Relaxed surfaces of NaCu2AsS4 (I-42m)

Miller indices refer to the conventional cell with roughly a = 6.0 Å, c = 8.7 Å. A slab's termination, or an adsorbate's site, needn't be the most stable one. Unless it was free, the lattice is the bulk crystal's, which may come from another functional.

A (001) slab (3 As, 6 Cu, 3 Na and 12 S atoms), relaxed in r2SCAN+rVV10:
24
Lattice="5.7898 0 0 0 5.7898 0 0 0 28.9511" pbc="T T F"
S 4.093 1.624 8.399
Cu 0 2.895 8.362
S 1.697 4.166 8.399
As 2.895 2.895 9.729
Na 0 0 9.847
S 1.667 1.664 11.098
S 4.123 4.126 11.098
Cu 2.895 0 12.116
Cu 0 2.895 12.101
S 4.546 1.245 13.146
S 1.244 4.545 13.146
As 0 0 14.476
Na 2.895 2.895 14.476
S 1.244 1.245 15.805
S 4.546 4.545 15.805
Cu 2.895 0 16.835
Cu 0 2.895 16.85
S 4.123 1.664 17.853
S 1.667 4.126 17.853
Na 0 0 19.104
As 2.895 2.895 19.222
S 1.697 1.624 20.552
Cu 0 2.895 20.589
S 4.093 4.166 20.552
